Relaxed structures from a DFT study of interstitial Ni at the C core of the basal 30° Shockley partial in SiC (P63mc)

They can include metastable forms and reference structures, such as a clean host or a free molecule. Learned potentials proposed many of the starting structures, and made any amorphous part.

The defect in the dipole's cell (C448NiSi448, charge +1, net moment 1 μB), relaxed in r2SCAN:
897
Lattice="19.1785 -20.1684 -0.681 18.2296 20.1684 0.7312 0 0 12.3107" pbc="T T T"
Si 20.82 -2.201 0.134
C 15.369 -0.335 0.072
C 17.269 -17.958 0.187
Si 20.835 -17.332 0.192
C 20.884 -15.442 0.245
C 20.901 -5.353 0.242
Si 19.108 -4.731 0.231
C 19.058 -2.836 0.159
C 24.443 -2.796 0.187
Si 15.482 -2.223 0.196
Si 26.222 -2.155 0.211
C 15.551 -15.436 0.282
Si 19.112 -14.809 0.256
C 19.139 -12.914 0.289
C 24.495 -12.919 0.309
Si 15.586 -12.288 0.324
Si 20.923 -12.289 0.288
C 15.593 -10.406 0.325
C 20.932 -10.397 0.3
Si 17.37 -9.773 0.302
Si 22.713 -9.761 0.32
C 17.363 -7.881 0.285
C 22.708 -7.859 0.314
Si 15.583 -7.262 0.303
Si 20.92 -7.245 0.283
C 15.563 -5.378 0.277
Si 13.781 -4.753 0.323
Si 24.476 -4.699 0.277
C 13.731 -2.857 0.289
C 13.805 -12.905 0.365
Si 26.282 -12.299 0.352
C 10.258 -10.391 0.433
C 26.285 -10.396 0.377
Si 12.038 -9.773 0.38
Si 28.069 -9.767 0.441
C 12.035 -7.893 0.364
Si 10.258 -7.279 0.428
Si 26.285 -7.215 0.386
C 10.258 -5.406 0.445
C 26.283 -5.3 0.355
C 28.068 -7.854 0.468
Si 8.486 -4.777 0.523
Si 29.897 -4.705 0.534
Si 10.27 -2.327 0.502
C 10.29 -0.508 0.523
C 31.674 -5.35 0.588
C 8.495 -2.9 0.584
C 29.937 -2.801 0.592
C 3.23 -2.84 0.671
Si 5.013 -2.216 0.663
Si 31.755 -2.197 0.68
C 5.096 -0.32 0.754
C 31.87 -0.299 0.826
Si 3.337 0.314 0.776
Si 8.633 0.251 0.757
Si 35.423 0.321 0.833
Si 30.148 0.358 0.89
C 3.426 2.205 0.871
Si 7.028 2.806 0.942
C 8.827 2.147 0.988
C 30.206 2.244 1.019
Si 33.743 2.846 0.956
C 7.076 4.701 0.99
Si 5.291 5.347 0.96
Si 28.493 2.97 1.143
Si 10.679 5.299 1.095
Si 32.02 5.377 1.067
C 10.685 7.213 1.108
C 12.473 4.652 1.195
C 28.486 4.818 1.164
Si 26.707 5.425 1.243
C 26.708 7.297 1.234
Si 12.468 7.849 1.185
Si 28.487 7.908 1.175
C 12.463 9.751 1.202
Si 24.928 10.405 1.232
C 24.933 12.287 1.231
Si 12.474 12.92 1.239
C 24.995 2.259 1.32
Si 12.519 2.747 1.256
C 17.862 4.722 1.343
C 23.181 4.755 1.32
Si 16.072 5.343 1.304
Si 21.401 5.376 1.337
C 16.051 7.241 1.266
C 21.384 7.266 1.304
Si 17.826 7.874 1.293
Si 23.153 7.901 1.284
C 17.818 9.764 1.285
C 23.151 9.779 1.268
Si 14.248 10.386 1.25
Si 19.597 10.4 1.29
C 14.254 12.289 1.274
C 19.605 12.293 1.301
Si 17.829 12.914 1.306
Si 23.163 12.914 1.276
C 17.855 14.804 1.338
C 23.181 14.798 1.309
Si 16.085 15.436 1.334
Si 21.417 15.435 1.342
C 14.325 2.17 1.383
C 19.704 2.214 1.421
Si 17.911 2.832 1.412
Si 23.214 2.872 1.372
C 16.134 17.333 1.395
Si 17.926 17.963 1.416
C 23.355 -0.297 1.532
Si 19.803 0.318 1.529
Si 25.071 0.37 1.455
Ni 11.285 0.739 1.471
C 18.002 19.859 1.494
C 18.056 -0.326 1.563
Si 14.423 0.276 1.593
C 19.929 -17.959 1.717
Si 18.167 -17.329 1.735
C 16.397 -2.853 1.732
C 21.737 -2.822 1.694
Si 18.15 -2.215 1.683
Si 23.505 -2.185 1.691
C 18.213 -15.44 1.79
Si 16.447 -14.805 1.821
Si 21.786 -14.811 1.795
C 21.815 -12.913 1.826
Si 18.251 -12.29 1.832
Si 23.602 -12.29 1.847
C 18.261 -10.404 1.839
Si 20.039 -9.768 1.836
C 20.033 -7.873 1.823
Si 18.25 -7.256 1.817
C 18.23 -5.368 1.781
C 23.585 -5.333 1.817
Si 16.444 -4.746 1.796
Si 21.784 -4.72 1.775
C 27.203 -2.729 1.821
C 16.47 -12.915 1.853
Si 12.924 -12.276 1.915
C 12.928 -10.401 1.91
C 23.608 -10.393 1.865
Si 14.706 -9.777 1.869
Si 25.392 -9.758 1.908
C 14.702 -7.891 1.852
C 25.389 -7.846 1.915
Si 12.922 -7.279 1.892
Si 23.598 -7.231 1.858
C 12.911 -5.402 1.883
Si 27.191 -4.667 1.902
Si 12.83 -2.28 1.862
C 12.729 -0.442 1.939
Si 9.365 -9.772 1.981
C 9.365 -7.898 1.973
Si 7.593 -7.274 2.034
Si 28.967 -7.228 2.025
C 28.977 -5.318 2.043
Si 11.129 -4.8 1.988
C 11.095 -2.923 2.046
C 7.601 -5.401 2.065
Si 5.841 -4.748 2.12
Si 29.04 -2.177 2.127
Si 32.584 -4.725 2.152
C 5.873 -2.855 2.185
C 32.631 -2.825 2.218
Si 7.654 -2.253 2.159
Si 2.354 -2.207 2.22
Si 34.434 -2.203 2.26
C 7.752 -0.356 2.285
C 2.425 -0.311 2.294
Si 0.67 0.319 2.314
Si 5.993 0.295 2.318
C 29.229 -0.287 2.407
C 34.516 -0.307 2.358
Si 32.763 0.331 2.391
C 6.109 2.186 2.45
Si 4.333 2.828 2.431
Si 27.61 0.549 2.489
C 32.844 2.219 2.489
C 4.385 4.72 2.485
Si 9.75 2.761 2.619
Si 31.1 2.867 2.561
C 9.78 4.663 2.613
C 31.124 4.75 2.611
Si 7.987 5.322 2.551
C 8.002 7.23 2.575
Si 9.789 7.851 2.64
C 27.607 2.359 2.699
Si 29.371 5.42 2.694
C 13.368 7.213 2.732
C 29.375 7.293 2.704
C 9.786 9.757 2.668
Si 11.569 10.39 2.732
Si 25.834 2.929 2.832
C 15.184 4.699 2.839
C 25.825 4.793 2.8
Si 13.384 5.303 2.757
Si 24.049 5.402 2.845
C 18.721 7.254 2.838
C 24.042 7.284 2.821
Si 15.15 7.857 2.791
Si 20.492 7.886 2.84
Si 25.816 7.908 2.779
C 15.142 9.753 2.795
C 20.487 9.771 2.827
C 25.816 9.779 2.763
Si 16.925 10.391 2.821
Si 22.263 10.406 2.811
C 11.57 12.3 2.762
C 16.932 12.289 2.839
C 22.271 12.294 2.816
Si 15.154 12.913 2.824
Si 20.498 12.917 2.841
C 11.603 2.14 2.851
C 22.356 2.23 2.929
Si 15.231 2.808 2.919
Si 20.573 2.848 2.946
C 20.526 4.736 2.886
Si 18.742 5.36 2.876
C 15.179 14.807 2.856
C 20.521 14.803 2.874
Si 18.753 15.436 2.887
C 18.799 17.331 2.945
C 26.048 -0.254 3.017
Si 22.445 0.337 3.048
C 17.034 2.198 2.958
C 15.415 -0.352 3.126
C 20.705 -0.313 3.086
Si 17.154 0.301 3.08
C 19.058 -2.838 3.236
Si 20.818 -2.202 3.211
C 17.267 -17.957 3.263
Si 20.83 -17.33 3.269
C 20.882 -15.44 3.323
Si 19.111 -14.808 3.334
C 20.901 -5.355 3.32
Si 19.109 -4.733 3.308
C 24.449 -2.789 3.265
Si 15.503 -2.238 3.265
Si 26.233 -2.139 3.292
C 15.551 -15.435 3.359
C 13.805 -12.906 3.442
C 19.138 -12.914 3.366
C 24.496 -12.919 3.386
Si 15.586 -12.29 3.401
Si 20.923 -12.289 3.366
C 15.594 -10.409 3.402
C 20.932 -10.398 3.378
Si 17.372 -9.776 3.379
Si 22.713 -9.763 3.398
C 12.036 -7.903 3.443
C 17.369 -7.886 3.362
C 22.707 -7.861 3.392
Si 15.59 -7.272 3.381
Si 20.92 -7.246 3.361
C 15.577 -5.392 3.354
C 26.284 -5.301 3.432
Si 13.797 -4.785 3.404
Si 24.479 -4.695 3.355
C 13.768 -2.906 3.369
C 10.256 -10.392 3.511
C 26.286 -10.399 3.455
Si 12.038 -9.78 3.457
Si 28.07 -9.768 3.518
C 28.068 -7.854 3.545
Si 10.254 -7.301 3.505
Si 26.285 -7.215 3.464
C 10.249 -5.44 3.526
Si 11.795 0.121 3.464
Si 8.48 -4.797 3.607
Si 29.895 -4.702 3.616
C 31.672 -5.349 3.666
C 8.476 -2.922 3.678
C 3.219 -2.843 3.746
C 29.931 -2.796 3.678
Si 10.237 -2.347 3.655
Si 4.996 -2.218 3.739
Si 31.748 -2.191 3.763
C 5.059 -0.323 3.82
Si 3.315 0.315 3.847
C 31.845 -0.293 3.914
Si 8.591 0.258 3.888
Si 35.422 0.321 3.909
C 3.418 2.206 3.949
Si 30.099 0.365 3.996
Si 7.025 2.807 4.023
Si 33.741 2.847 4.033
Si 5.293 5.347 4.039
C 8.807 2.142 4.084
C 30.2 2.244 4.1
C 7.076 4.7 4.069
Si 32.02 5.376 4.145
Si 7.107 7.865 4.111
Si 28.476 2.936 4.234
C 28.482 4.802 4.242
Si 10.697 5.299 4.18
C 10.689 7.212 4.186
C 10.207 -0.532 4.274
C 12.497 4.67 4.292
Si 26.708 5.421 4.322
C 16.05 7.24 4.341
C 26.707 7.295 4.312
Si 12.472 7.848 4.26
Si 28.485 7.908 4.253
C 12.465 9.751 4.277
C 23.15 9.778 4.345
Si 14.249 10.387 4.327
Si 24.927 10.402 4.311
C 24.931 12.282 4.311
Si 12.474 12.921 4.316
C 24.994 2.262 4.395
Si 12.552 2.771 4.378
Si 23.216 2.87 4.448
C 17.863 4.722 4.42
C 23.18 4.755 4.398
Si 16.073 5.342 4.38
Si 21.4 5.375 4.414
C 21.383 7.266 4.382
Si 17.826 7.874 4.37
Si 23.152 7.9 4.361
C 17.818 9.763 4.363
Si 19.597 10.399 4.368
C 14.254 12.29 4.352
C 19.605 12.293 4.379
Si 17.83 12.914 4.383
Si 23.161 12.911 4.354
C 17.855 14.804 4.416
C 23.177 14.794 4.386
Si 16.085 15.436 4.411
Si 21.412 15.433 4.419
Si 25.096 0.374 4.521
C 14.365 2.172 4.469
C 19.707 2.214 4.499
Si 17.916 2.832 4.489
C 16.133 17.333 4.472
Si 17.925 17.963 4.493
C 18.061 -0.325 4.644
C 23.36 -0.29 4.593
Si 19.806 0.318 4.609
C 18.001 19.859 4.571
Si 14.558 0.277 4.659
C 19.927 -17.959 4.795
Si 18.165 -17.329 4.812
C 16.404 -2.855 4.813
C 21.737 -2.821 4.77
Si 18.156 -2.215 4.763
Si 23.504 -2.178 4.765
C 12.888 -0.409 4.837
C 18.212 -15.44 4.868
Si 16.445 -14.805 4.899
Si 21.785 -14.809 4.872
C 16.469 -12.914 4.932
C 21.814 -12.912 4.903
Si 18.251 -12.291 4.911
Si 23.603 -12.291 4.924
C 18.26 -10.405 4.917
C 23.609 -10.394 4.943
Si 14.71 -9.783 4.948
Si 20.039 -9.769 4.915
C 14.711 -7.903 4.93
C 20.034 -7.874 4.902
Si 18.251 -7.258 4.896
Si 23.598 -7.231 4.934
C 18.233 -5.37 4.861
C 23.585 -5.334 4.893
Si 16.448 -4.749 4.875
Si 21.785 -4.719 4.852
C 27.197 -2.733 4.899
Si 12.898 -2.302 4.917
Si 12.924 -12.276 4.992
C 12.929 -10.402 4.989
Si 25.392 -9.759 4.985
C 25.389 -7.846 4.992
Si 12.934 -7.3 4.971
C 12.935 -5.438 4.962
Si 11.161 -4.854 5.047
Si 27.19 -4.664 4.98
Si 9.365 -9.774 5.062
C 9.364 -7.9 5.058
Si 7.59 -7.278 5.115
Si 28.967 -7.227 5.102
C 7.593 -5.406 5.146
C 28.975 -5.319 5.121
C 11.181 -3.026 5.072
Si 5.832 -4.754 5.198
Si 32.586 -4.725 5.228
Si 7.607 -2.25 5.229
Si 29.022 -2.152 5.214
C 5.846 -2.866 5.261
C 32.635 -2.827 5.292
Si 2.352 -2.207 5.3
Si 34.436 -2.203 5.336
C 7.61 -0.355 5.335
C 2.423 -0.312 5.377
C 34.522 -0.307 5.432
Si 0.668 0.319 5.394
Si 5.922 0.304 5.387
C 29.155 -0.26 5.497
Si 32.771 0.332 5.461
C 6.093 2.192 5.525
Si 4.326 2.835 5.508
C 32.845 2.22 5.565
Si 31.099 2.868 5.636
C 4.383 4.724 5.561
Si 7.999 5.314 5.627
Si 9.799 2.739 5.673
C 9.795 4.654 5.686
C 31.124 4.751 5.688
C 8.006 7.226 5.653
Si 9.791 7.852 5.716
C 9.787 9.758 5.745
C 27.588 2.372 5.776
Si 13.395 5.328 5.84
Si 29.371 5.423 5.764
C 13.374 7.229 5.812
C 29.375 7.295 5.779
C 25.815 9.779 5.842
Si 11.57 10.391 5.809
C 11.571 12.3 5.839
C 11.644 2.145 5.905
Si 25.833 2.934 5.904
C 15.191 4.709 5.921
C 25.82 4.799 5.879
Si 24.047 5.404 5.922
C 18.72 7.254 5.916
C 24.04 7.285 5.898
Si 15.154 7.863 5.869
Si 20.492 7.886 5.918
Si 25.815 7.907 5.857
C 15.144 9.757 5.872
C 20.487 9.771 5.905
Si 16.926 10.393 5.899
Si 22.263 10.405 5.89
C 16.933 12.29 5.916
C 22.271 12.293 5.896
Si 15.155 12.913 5.901
Si 20.498 12.916 5.92
C 15.18 14.807 5.934
C 10.245 -0.531 5.971
C 17.047 2.203 6.041
C 22.36 2.23 6.009
Si 15.248 2.819 6.002
Si 20.576 2.848 6.025
C 20.527 4.735 5.964
Si 18.743 5.359 5.954
C 20.52 14.803 5.953
Si 18.753 15.436 5.966
C 18.797 17.331 6.024
C 25.949 -0.285 6.058
Si 22.456 0.337 6.12
Si 27.588 0.555 6.135
C 15.445 -0.342 6.223
C 20.713 -0.312 6.167
Si 11.886 0.254 6.207
Si 17.175 0.307 6.174
C 17.267 -17.958 6.342
Si 20.829 -17.33 6.347
C 19.061 -2.836 6.316
C 24.434 -2.8 6.342
Si 15.517 -2.232 6.35
Si 20.821 -2.201 6.29
C 15.55 -15.436 6.437
C 20.882 -15.44 6.4
Si 19.11 -14.808 6.412
C 19.138 -12.914 6.444
Si 20.923 -12.289 6.444
C 17.369 -7.885 6.442
Si 20.92 -7.246 6.439
C 15.577 -5.389 6.433
C 20.902 -5.354 6.398
Si 19.11 -4.732 6.387
Si 24.474 -4.698 6.433
C 13.778 -2.896 6.446
Si 26.208 -2.142 6.356
C 13.804 -12.906 6.521
C 24.499 -12.922 6.464
Si 15.585 -12.29 6.481
C 15.594 -10.408 6.483
C 20.932 -10.398 6.456
C 26.287 -10.399 6.531
Si 12.038 -9.778 6.538
Si 17.372 -9.776 6.458
Si 22.713 -9.762 6.475
C 12.035 -7.9 6.522
C 22.708 -7.86 6.47
Si 15.59 -7.27 6.459
Si 26.285 -7.213 6.542
C 26.282 -5.299 6.511
Si 13.799 -4.779 6.48
Si 10.263 -2.332 6.542
C 10.257 -10.393 6.591
Si 28.07 -9.766 6.595
C 28.068 -7.853 6.623
Si 10.255 -7.29 6.588
C 10.254 -5.421 6.602
C 31.675 -5.35 6.743
Si 8.485 -4.784 6.673
Si 29.898 -4.701 6.69
C 8.493 -2.906 6.721
C 29.94 -2.8 6.747
C 3.219 -2.843 6.828
Si 4.997 -2.218 6.82
Si 31.756 -2.193 6.836
Si 8.66 0.242 6.786
C 5.055 -0.324 6.914
Si 3.314 0.315 6.936
C 31.878 -0.297 6.981
Si 35.42 0.321 6.988
C 3.416 2.206 7.026
Si 30.146 0.347 7.052
C 8.843 2.118 7.132
Si 7.043 2.792 7.087
Si 33.741 2.846 7.111
C 7.085 4.69 7.142
Si 5.298 5.342 7.114
C 30.201 2.243 7.174
Si 32.018 5.376 7.223
Si 7.109 7.864 7.187
Si 28.482 2.975 7.295
C 28.489 4.827 7.318
Si 10.697 5.305 7.254
C 10.689 7.218 7.263
Si 12.472 7.855 7.339
Si 28.486 7.906 7.332
Si 12.545 2.812 7.435
C 12.502 4.7 7.369
Si 26.708 5.425 7.397
C 16.051 7.244 7.421
C 26.707 7.298 7.39
Si 17.827 7.875 7.448
Si 23.152 7.9 7.439
C 12.465 9.755 7.356
C 17.819 9.765 7.441
C 23.15 9.778 7.424
Si 14.25 10.389 7.405
Si 19.597 10.4 7.446
Si 24.927 10.403 7.391
C 14.255 12.291 7.429
C 24.931 12.284 7.393
Si 12.475 12.921 7.394
Si 23.161 12.912 7.434
C 14.356 2.19 7.542
C 25 2.254 7.475
Si 23.221 2.868 7.528
C 17.864 4.724 7.501
C 23.181 4.754 7.477
Si 16.075 5.348 7.461
Si 21.401 5.374 7.493
C 21.383 7.265 7.46
C 19.605 12.293 7.457
Si 17.83 12.915 7.461
C 17.855 14.805 7.494
C 23.177 14.794 7.469
Si 16.084 15.437 7.489
Si 21.413 15.433 7.499
Si 25.073 0.356 7.603
C 19.709 2.215 7.58
Si 17.918 2.836 7.572
C 16.132 17.334 7.55
Si 17.925 17.963 7.573
C 12.772 -0.375 7.741
C 18.071 -0.323 7.732
C 23.348 -0.297 7.689
Si 14.511 0.295 7.714
Si 19.814 0.32 7.693
C 17.999 19.859 7.652
Si 18.159 -2.212 7.845
Si 23.502 -2.184 7.847
C 19.929 -17.959 7.874
Si 18.166 -17.329 7.89
C 18.213 -15.44 7.945
Si 21.787 -14.812 7.948
C 18.233 -5.368 7.939
Si 21.784 -4.719 7.931
C 16.407 -2.85 7.896
C 21.735 -2.823 7.852
Si 16.446 -14.805 7.977
C 16.47 -12.915 8.01
C 21.815 -12.913 7.98
Si 18.251 -12.291 7.989
Si 23.602 -12.29 8
C 18.261 -10.404 7.996
C 23.609 -10.393 8.019
Si 14.705 -9.774 8.025
Si 20.039 -9.768 7.992
C 14.699 -7.887 8.007
C 20.034 -7.873 7.98
Si 12.919 -7.273 8.048
Si 18.251 -7.256 7.974
Si 23.598 -7.231 8.013
C 12.906 -5.393 8.034
C 23.585 -5.334 7.974
Si 16.449 -4.744 7.955
C 27.208 -2.72 7.971
Si 12.864 -2.256 7.959
Si 12.924 -12.274 8.072
C 12.928 -10.4 8.068
Si 9.366 -9.77 8.14
Si 25.392 -9.757 8.061
C 9.366 -7.894 8.135
C 25.389 -7.845 8.069
Si 11.131 -4.762 8.118
Si 27.193 -4.658 8.055
C 11.104 -2.851 8.128
Si 7.594 -7.267 8.193
Si 28.967 -7.226 8.18
C 7.605 -5.39 8.223
C 28.977 -5.317 8.198
Si 5.843 -4.745 8.274
Si 32.585 -4.725 8.307
C 5.878 -2.853 8.333
Si 7.661 -2.243 8.293
Si 29.053 -2.164 8.288
C 32.633 -2.826 8.373
Si 2.354 -2.207 8.38
Si 34.435 -2.203 8.416
C 7.773 -0.353 8.361
Si 6.005 0.295 8.437
C 2.424 -0.312 8.46
C 34.521 -0.307 8.515
Si 0.669 0.319 8.475
Si 32.768 0.329 8.546
Si 27.639 0.551 8.508
C 29.275 -0.293 8.595
C 6.109 2.185 8.591
C 32.845 2.218 8.644
Si 4.334 2.826 8.579
C 4.386 4.719 8.636
Si 9.783 2.739 8.733
Si 31.099 2.865 8.712
Si 7.995 5.317 8.702
C 8.005 7.229 8.73
C 9.789 4.657 8.757
C 31.124 4.75 8.767
Si 29.372 5.421 8.848
Si 9.789 7.856 8.793
C 9.786 9.76 8.822
C 11.634 2.167 8.937
C 27.621 2.369 8.861
Si 13.392 5.337 8.92
C 13.374 7.236 8.893
C 29.376 7.294 8.862
Si 15.154 7.866 8.949
Si 25.817 7.908 8.935
C 25.816 9.78 8.921
Si 11.57 10.393 8.887
C 11.571 12.301 8.917
Si 25.852 2.924 8.981
C 15.187 4.714 9
C 20.527 4.736 9.043
C 25.827 4.792 8.955
Si 18.743 5.361 9.034
Si 24.052 5.401 8.999
C 18.72 7.255 8.995
C 24.043 7.284 8.976
Si 20.492 7.886 8.996
C 15.145 9.759 8.95
C 20.487 9.771 8.983
Si 16.927 10.394 8.977
Si 22.263 10.406 8.968
C 16.934 12.291 8.994
C 22.27 12.294 8.975
Si 15.155 12.914 8.979
Si 20.498 12.917 8.998
C 15.18 14.807 9.012
C 20.52 14.804 9.032
Si 18.753 15.436 9.044
C 17.035 2.205 9.119
C 22.36 2.23 9.088
Si 15.234 2.823 9.082
Si 20.576 2.849 9.105
C 18.798 17.331 9.103
C 26.064 -0.246 9.163
Si 11.87 0.285 9.161
Si 17.149 0.308 9.244
Si 22.453 0.337 9.208
C 15.402 -0.331 9.286
C 20.711 -0.312 9.254
C 17.269 -17.958 9.42
Si 20.836 -17.333 9.424
C 19.058 -2.835 9.399
C 24.453 -2.787 9.418
Si 15.497 -2.223 9.42
Si 20.82 -2.201 9.371
Si 26.238 -2.124 9.437
C 15.551 -15.436 9.515
C 20.885 -15.442 9.478
Si 19.112 -14.809 9.489
C 19.139 -12.915 9.522
C 24.493 -12.917 9.541
Si 20.924 -12.289 9.521
C 20.932 -10.398 9.534
Si 17.37 -9.773 9.535
C 17.365 -7.882 9.518
C 22.707 -7.86 9.548
Si 15.585 -7.264 9.536
Si 20.92 -7.245 9.517
C 15.569 -5.382 9.508
C 20.901 -5.353 9.478
Si 19.108 -4.731 9.467
Si 24.481 -4.692 9.509
C 13.754 -2.877 9.5
C 13.806 -12.905 9.598
Si 15.586 -12.288 9.557
Si 26.283 -12.299 9.582
C 15.593 -10.405 9.559
C 26.286 -10.396 9.608
Si 12.037 -9.772 9.614
Si 22.713 -9.762 9.553
C 12.035 -7.891 9.599
Si 26.286 -7.213 9.618
C 26.285 -5.298 9.586
Si 13.79 -4.761 9.55
C 10.258 -10.389 9.668
Si 28.07 -9.766 9.672
C 28.068 -7.853 9.7
Si 10.258 -7.273 9.658
C 10.259 -5.397 9.67
Si 10.269 -2.24 9.737
C 31.674 -5.351 9.822
Si 8.495 -4.76 9.755
Si 29.897 -4.706 9.771
C 8.509 -2.873 9.815
C 29.939 -2.805 9.836
C 3.231 -2.84 9.902
Si 5.015 -2.216 9.892
Si 31.754 -2.192 9.919
C 10.319 -0.358 9.867
Si 8.63 0.292 9.945
C 5.103 -0.321 9.973
Si 3.341 0.314 10.003
C 31.866 -0.296 10.077
Si 35.425 0.32 10.067
Si 30.123 0.356 10.132
C 3.428 2.204 10.102
C 8.791 2.171 10.201
Si 7.021 2.817 10.158
Si 33.743 2.847 10.188
C 7.07 4.709 10.218
Si 5.29 5.351 10.19
C 30.21 2.24 10.258
Si 10.686 5.311 10.327
Si 32.02 5.377 10.299
C 10.685 7.222 10.339
Si 28.489 2.936 10.373
C 12.489 4.7 10.442
C 28.485 4.802 10.402
Si 12.47 7.855 10.418
Si 28.487 7.909 10.41
C 12.464 9.755 10.435
Si 12.509 2.811 10.488
Si 16.072 5.347 10.54
Si 26.711 5.419 10.474
C 16.05 7.244 10.5
C 21.384 7.266 10.538
C 26.709 7.295 10.468
Si 17.826 7.875 10.527
Si 23.153 7.901 10.516
C 17.818 9.765 10.519
C 23.151 9.779 10.501
Si 14.249 10.389 10.483
Si 19.597 10.4 10.524
Si 24.928 10.406 10.467
C 14.254 12.29 10.507
C 19.605 12.293 10.535
C 24.933 12.288 10.467
Si 12.475 12.92 10.472
Si 17.83 12.915 10.539
Si 23.162 12.915 10.51
C 23.181 14.799 10.543
C 14.33 2.197 10.624
C 25.003 2.266 10.55
Si 17.911 2.833 10.649
Si 23.221 2.871 10.603
C 17.862 4.723 10.579
C 23.183 4.755 10.554
Si 21.402 5.376 10.57
C 17.855 14.805 10.572
Si 16.085 15.437 10.568
Si 21.417 15.435 10.575
C 16.134 17.333 10.628
Si 25.12 0.382 10.661
C 19.703 2.214 10.657
Si 17.927 17.963 10.651
C 18.003 19.859 10.731
C 12.801 -0.378 10.765
C 18.043 -0.322 10.809
C 23.382 -0.289 10.759
Si 14.487 0.301 10.81
Si 19.797 0.319 10.77
C 21.743 -2.819 10.927
Si 18.145 -2.212 10.922
Si 23.512 -2.179 10.92
C 19.933 -17.96 10.95
Si 18.169 -17.33 10.968
C 18.214 -15.441 11.023
Si 21.786 -14.811 11.027
C 18.226 -5.365 11.016
C 23.587 -5.333 11.048
Si 16.439 -4.74 11.032
Si 21.787 -4.718 11.007
C 16.386 -2.845 10.972
Si 12.864 -2.245 11.037
Si 16.447 -14.805 11.054
C 16.47 -12.914 11.087
C 21.814 -12.913 11.058
Si 12.925 -12.273 11.148
Si 18.252 -12.29 11.066
Si 23.601 -12.289 11.079
C 12.928 -10.398 11.144
C 18.26 -10.403 11.073
C 23.609 -10.392 11.098
Si 14.706 -9.775 11.103
Si 20.038 -9.768 11.07
Si 25.392 -9.757 11.139
C 14.702 -7.89 11.084
C 20.032 -7.872 11.057
C 25.389 -7.844 11.147
Si 12.925 -7.274 11.125
Si 18.248 -7.254 11.051
Si 23.599 -7.23 11.089
C 12.918 -5.4 11.112
Si 27.191 -4.665 11.133
C 27.2 -2.731 11.054
Si 9.367 -9.765 11.215
C 9.369 -7.886 11.207
Si 11.146 -4.787 11.199
C 11.136 -2.924 11.229
Si 7.595 -7.265 11.266
Si 28.967 -7.228 11.258
C 7.605 -5.388 11.295
C 28.975 -5.321 11.276
Si 5.843 -4.743 11.352
Si 32.586 -4.727 11.384
C 5.875 -2.854 11.414
Si 7.65 -2.235 11.383
Si 29.027 -2.166 11.361
C 32.637 -2.829 11.45
Si 2.361 -2.207 11.455
Si 34.437 -2.203 11.493
C 2.441 -0.311 11.531
C 7.731 -0.342 11.483
Si 11.248 0.224 11.503
Si 0.678 0.318 11.549
Si 5.991 0.302 11.537
C 29.171 -0.268 11.64
C 34.526 -0.308 11.592
Si 32.778 0.331 11.617
C 6.111 2.193 11.676
C 32.85 2.219 11.723
Si 4.335 2.831 11.662
C 4.385 4.723 11.715
Si 9.719 2.796 11.786
Si 31.106 2.869 11.787
C 9.761 4.688 11.835
C 31.126 4.751 11.844
Si 7.978 5.335 11.779
C 7.996 7.239 11.808
C 11.491 2.132 11.913
C 27.596 2.361 11.937
Si 29.373 5.422 11.919
C 29.376 7.294 11.937
Si 9.786 7.854 11.871
C 9.785 9.759 11.901
C 25.824 4.796 12.035
Si 13.384 5.322 11.994
C 13.37 7.226 11.972
Si 15.151 7.862 12.027
Si 25.818 7.909 12.011
C 15.143 9.756 12.028
C 25.818 9.782 11.997
Si 11.569 10.391 11.966
Si 22.263 10.407 12.045
C 11.57 12.3 11.995
Si 25.831 2.934 12.062
C 15.182 4.708 12.079
C 20.528 4.736 12.119
Si 18.743 5.36 12.11
Si 24.049 5.404 12.077
C 18.721 7.254 12.072
C 24.043 7.286 12.054
Si 20.493 7.887 12.074
C 20.487 9.772 12.061
Si 16.925 10.392 12.055
C 16.933 12.29 12.072
C 22.271 12.295 12.051
Si 15.155 12.913 12.057
Si 20.499 12.918 12.075
C 15.181 14.806 12.09
C 20.522 14.805 12.108
Si 18.755 15.437 12.121
Si 27.617 0.551 12.152
C 17.027 2.202 12.196
C 22.361 2.231 12.162
Si 15.225 2.817 12.155
Si 20.574 2.848 12.18
C 18.803 17.332 12.179
C 20.714 -0.312 12.321
C 25.993 -0.277 12.251
Si 17.126 0.306 12.331
Si 22.459 0.338 12.275
